Relaxed crystal structures

Cs2LiScCl6 (R-3m), relaxed in PBE:
{"group": "R-3m", "cell": {"a": 7.43, "c": 36.469}, "sites": [["Cs", "6c", 0, 0, 0.126], ["Cs", "6c", 0, 0, 0.2894], ["Li", "6c", 0, 0, 0.4114], ["Sc", "3a", 0, 0, 0], ["Sc", "3b", 0, 0, 0.5], ["Cl", "18h", 0.1546, 0.8454, 0.4586], ["Cl", "18h", 0.1601, 0.8399, 0.0395]]}

Cs3ScCl6 (Fm-3m), relaxed in PBE:
{"group": "Fm-3m", "cell": {"a": 11.56}, "sites": [["Cs", "8c", 0.25, 0.25, 0.25], ["Cs", "4b", 0.5, 0.5, 0.5], ["Sc", "4a", 0, 0, 0], ["Cl", "24e", 0.2164, 0, 0]]}

CsCl (P63/mmc), relaxed in PBE:
{"group": "P6_3/mmc", "cell": {"a": 5.97, "c": 7.016}, "sites": [["Cs", "2c", "1/3", "2/3", 0.25], ["Cl", "2d", "1/3", "2/3", 0.75]]}

Cs4Cl5 (Cmmm), relaxed in PBE:
{"group": "Cmmm", "cell": {"a": 7.001, "b": 35.824, "c": 7.004}, "sites": [["Cl", "4i", 0, 0.0302, 0], ["Cl", "4i", 0, 0.1079, 0], ["Cl", "4j", 0.5, 0.1021, 0.5], ["Cs", "4i", 0.5, 0.0982, 0], ["Cs", "4j", 0, 0.0996, 0.5], ["Cs", "4i", 0, 0.2037, 0], ["Cs", "4j", 0.5, 0.1993, 0.5], ["Cl", "4i", 0.5, 0.1978, 0], ["Cl", "4j", 0, 0.1996, 0.5]]}

Cs3Cl4 (I4/mmm), relaxed in PBE:
{"group": "I4/mmm", "cell": {"a": 6.978, "c": 28.617}, "sites": [["Cl", "4e", 0, 0, 0.0378], ["Cl", "4e", 0, 0, 0.1351], ["Cl", "4e", 0, 0, 0.3765], ["Cs", "8g", 0, 0.5, 0.1229], ["Cs", "4e", 0, 0, 0.2556], ["Cl", "4d", 0, 0.5, 0.25]]}

CsCl2 (R-3m), relaxed in PBE:
{"group": "R-3m", "cell": {"a": 5.774, "c": 31.477}, "sites": [["Cl", "6c", 0, 0, 0.0348], ["Cl", "6c", 0, 0, 0.1224], ["Cs", "6c", 0, 0, 0.2331]]}

CsLiCl2 (P4/nmm), relaxed in PBE:
{"group": "P4/nmm", "origin": 2, "cell": {"a": 4.948, "c": 9.644}, "sites": [["Cs", "2c", 0.25, 0.25, 0.195], ["Li", "2c", 0.25, 0.25, 0.5814], ["Cl", "2c", 0.25, 0.25, 0.8268], ["Cl", "2b", 0.75, 0.25, 0.5]]}

Cs4Cl3 (P4/mmm), relaxed in PBE:
{"group": "P4/mmm", "cell": {"a": 5.044, "c": 14.34}, "sites": [["Cs", "1a", 0, 0, 0], ["Cl", "2g", 0, 0, 0.253], ["Cs", "2h", 0.5, 0.5, 0.2554], ["Cs", "1b", 0, 0, 0.5], ["Cl", "1d", 0.5, 0.5, 0.5]]}

Cs5Cl4 (C2/m), relaxed in PBE:
{"group": "C2/m", "cell": {"a": 8.795, "b": 25.009, "c": 8.791, "beta": 108.78}, "sites": [["Cs", "4i", 0.2598, 0, 0.2603], ["Cs", "8j", 0.2569, 0.2033, 0.2546], ["Cs", "8j", 0.2459, 0.4017, 0.2535], ["Cl", "4g", 0, 0.2996, 0], ["Cl", "2b", 0, 0.5, 0], ["Cl", "2c", 0, 0, 0.5], ["Cl", "4h", 0, 0.1985, 0.5], ["Cl", "4h", 0, 0.3964, 0.5]]}

Cs3Cl4 (P4/mmm), relaxed in PBE:
{"group": "P4/mmm", "cell": {"a": 6.986, "c": 14.563}, "sites": [["Cl", "2g", 0, 0, 0.0738], ["Cl", "2g", 0, 0, 0.2659], ["Cl", "2h", 0.5, 0.5, 0.2589], ["Cs", "4i", 0, 0.5, 0.2508], ["Cs", "1b", 0, 0, 0.5], ["Cs", "1d", 0.5, 0.5, 0.5], ["Cl", "2e", 0, 0.5, 0.5]]}
